Relaxed structures: Fm-3m MgO(100) on P-3m1 La2O2S(0001)

5 cells of MgO(100) on 3 of La2O2S(0001), with [001] along [11-20]; the film is strained by +0.4% and −3.4% in the plane and +1.1% along its normal. The learned potential PET-MAD placed the film on the substrate, for up to three pairs of terminations. DFT then relaxed up to 6 Å on each side of the interface, with the rest of the substrate held and the rest of the film rigid, and the same atoms of each slab alone.

The interface (18 La, 45 Mg, 63 O and 9 S atoms), relaxed in r2SCAN+rVV10:
135
Lattice="4.0424 0 0 -2.0212 10.5025 0 0 0 51.84" pbc="T T F"
O -0.005 2.33 6.726
O 2.016 5.831 6.726
O -0.005 9.332 6.726
La 2.015 1.164 7.294
La -0.006 4.665 7.294
La 2.015 8.166 7.294
S 4.037 0 9.261
S 2.016 3.501 9.261
S -0.005 7.002 9.261
La -0.007 2.331 11.219
La 2.014 5.832 11.219
La -0.007 9.332 11.219
O 2.021 1.167 11.851
O 0 4.668 11.851
O 2.021 8.169 11.851
O 0 2.334 13.631
O 2.021 5.835 13.631
O 0 9.336 13.631
La 2.021 1.167 14.265
La 0 4.668 14.265
La 2.021 8.169 14.265
S 0 0 16.206
S 2.021 3.501 16.206
S 0 7.002 16.206
La 0 2.334 18.148
La 2.021 5.835 18.148
La 0 9.336 18.148
O 2.021 1.167 18.782
O 0 4.668 18.782
O 2.021 8.169 18.782
O 0 2.334 20.562
O 2.021 5.835 20.562
O 0 9.336 20.562
La 2.02 1.161 21.202
La -0.001 4.674 21.196
La 2.02 8.17 21.199
S 2.02 3.508 23.141
S -0.001 7.025 23.13
S 2.019 10.473 23.153
La -0.001 2.349 25.082
La 2.021 5.819 25.092
La -0.004 9.296 25.083
O 2.016 1.176 25.523
O 0 4.774 25.705
O 2.021 8.101 25.72
Mg 0.001 5.331 27.844
O 2.022 5.409 27.879
Mg 2.023 7.671 27.879
O 0.002 7.621 28.03
O 0.002 3.191 28.053
Mg 2.023 3.238 28.211
O 2.024 9.7 28.221
Mg 0.003 1.186 28.359
O 2.024 1.205 28.37
Mg 0.002 9.686 28.371
O 0.002 5.411 30.172
Mg 2.023 5.461 30.174
Mg 0.002 7.483 30.19
O 2.023 7.514 30.248
Mg 0.002 3.352 30.307
O 2.023 3.362 30.275
O 0.002 1.236 30.398
Mg 2.023 1.234 30.396
O 0.002 9.604 30.37
Mg 2.023 9.587 30.361
O 0.002 3.345 32.416
Mg 2.023 3.354 32.425
Mg 0.002 5.437 32.398
O 2.023 5.427 32.392
O 0.002 7.505 32.407
Mg 2.023 7.503 32.399
Mg 0.002 9.597 32.444
O 2.023 9.613 32.444
Mg 0.002 1.228 32.456
O 2.023 1.236 32.455
O 0.002 1.224 34.545
Mg 2.023 1.224 34.545
Mg 0.002 3.324 34.545
O 2.023 3.324 34.545
O 0.002 5.425 34.545
Mg 2.023 5.425 34.545
Mg 0.002 7.525 34.545
O 2.023 7.525 34.545
O 0.002 9.626 34.545
Mg 2.023 9.626 34.545
Mg 0.002 1.224 36.661
O 2.023 1.224 36.661
O 0.002 3.324 36.661
Mg 2.023 3.324 36.661
Mg 0.002 5.425 36.661
O 2.023 5.425 36.661
O 0.002 7.525 36.661
Mg 2.023 7.525 36.661
Mg 0.002 9.626 36.661
O 2.023 9.626 36.661
O 0.002 1.224 38.778
Mg 2.023 1.224 38.778
Mg 0.002 3.324 38.778
O 2.023 3.324 38.778
O 0.002 5.425 38.778
Mg 2.023 5.425 38.778
Mg 0.002 7.525 38.778
O 2.023 7.525 38.778
O 0.002 9.626 38.778
Mg 2.023 9.626 38.778
Mg 0.001 1.222 40.897
O 2.022 1.222 40.877
O 0.001 3.323 40.877
Mg 2.022 3.323 40.897
Mg 0.001 5.423 40.897
O 2.022 5.423 40.877
O 0.001 7.524 40.877
Mg 2.022 7.524 40.897
Mg 0.001 9.624 40.897
O 2.022 9.624 40.877
O 0 1.221 42.989
Mg 2.021 1.222 43.008
Mg 0 3.323 43.008
O 2.021 3.322 42.989
O 0 5.422 42.989
Mg 2.021 5.423 43.008
Mg 0 7.524 43.008
O 2.021 7.523 42.989
O 0 9.623 42.989
Mg 2.021 9.624 43.008
Mg 0 1.22 45.115
O 2.022 1.22 45.128
O 0.001 3.321 45.128
Mg 2.022 3.321 45.115
Mg 0 5.421 45.115
O 2.022 5.421 45.128
O 0.001 7.522 45.128
Mg 2.022 7.522 45.115
Mg 0 9.622 45.115
O 2.022 9.622 45.128

The strained slab of Fm-3m MgO(100) alone (45 Mg and 45 O atoms), relaxed in r2SCAN+rVV10:
90
Lattice="4.0424 0 0 -2.0212 10.5025 0 0 0 30.24" pbc="T T F"
O 2.023 1.225 6.617
O 0.001 3.325 6.617
O 2.023 5.426 6.617
O 0.001 7.527 6.617
O 2.023 9.627 6.617
Mg 0.002 1.225 6.656
Mg 2.023 3.325 6.656
Mg 0.001 5.426 6.656
Mg 2.023 7.527 6.656
Mg 0.002 9.627 6.656
O 0.002 1.225 8.764
Mg 2.023 1.225 8.758
Mg 0.002 3.326 8.758
O 2.023 3.326 8.764
O 0.002 5.426 8.764
Mg 2.023 5.426 8.758
Mg 0.002 7.527 8.757
O 2.023 7.527 8.764
O 0.002 9.627 8.764
Mg 2.023 9.627 8.758
Mg 0.002 1.225 10.883
O 2.023 1.225 10.883
O 0.002 3.326 10.883
Mg 2.023 3.326 10.883
Mg 0.002 5.426 10.883
O 2.023 5.426 10.883
O 0.002 7.527 10.883
Mg 2.023 7.527 10.883
Mg 0.002 9.627 10.883
O 2.023 9.627 10.883
O 0.002 1.226 13.004
Mg 2.023 1.226 13.004
Mg 0.002 3.326 13.004
O 2.023 3.326 13.004
O 0.002 5.427 13.004
Mg 2.023 5.427 13.004
Mg 0.002 7.527 13.004
O 2.023 7.527 13.004
O 0.002 9.628 13.004
Mg 2.023 9.628 13.004
Mg 0.002 1.226 15.12
O 2.023 1.226 15.12
O 0.002 3.326 15.12
Mg 2.023 3.326 15.12
Mg 0.002 5.427 15.12
O 2.023 5.427 15.12
O 0.002 7.527 15.12
Mg 2.023 7.527 15.12
Mg 0.002 9.628 15.12
O 2.023 9.628 15.12
O 0.002 1.226 17.236
Mg 2.023 1.226 17.236
Mg 0.002 3.326 17.236
O 2.023 3.326 17.236
O 0.002 5.427 17.236
Mg 2.023 5.427 17.236
Mg 0.002 7.527 17.236
O 2.023 7.527 17.236
O 0.002 9.628 17.236
Mg 2.023 9.628 17.236
O 2.022 1.224 19.336
O 0.001 3.325 19.336
O 2.022 5.425 19.336
O 0.001 7.526 19.336
O 2.022 9.626 19.336
Mg 0.001 1.224 19.355
Mg 2.022 3.325 19.355
Mg 0.001 5.425 19.355
Mg 2.022 7.526 19.355
Mg 0.001 9.626 19.355
O 0 1.223 21.447
O 2.021 3.324 21.447
O 0 5.424 21.447
O 2.021 7.525 21.447
O 0 9.625 21.447
Mg 2.021 1.224 21.466
Mg 0 3.325 21.466
Mg 2.021 5.425 21.466
Mg 0 7.525 21.466
Mg 2.021 9.626 21.466
Mg 0 1.222 23.573
O 2.022 1.222 23.587
O 0 3.323 23.587
Mg 2.022 3.323 23.573
Mg 0 5.423 23.573
O 2.022 5.423 23.587
O 0.001 7.524 23.587
Mg 2.022 7.524 23.573
Mg 0 9.624 23.573
O 2.022 9.624 23.587
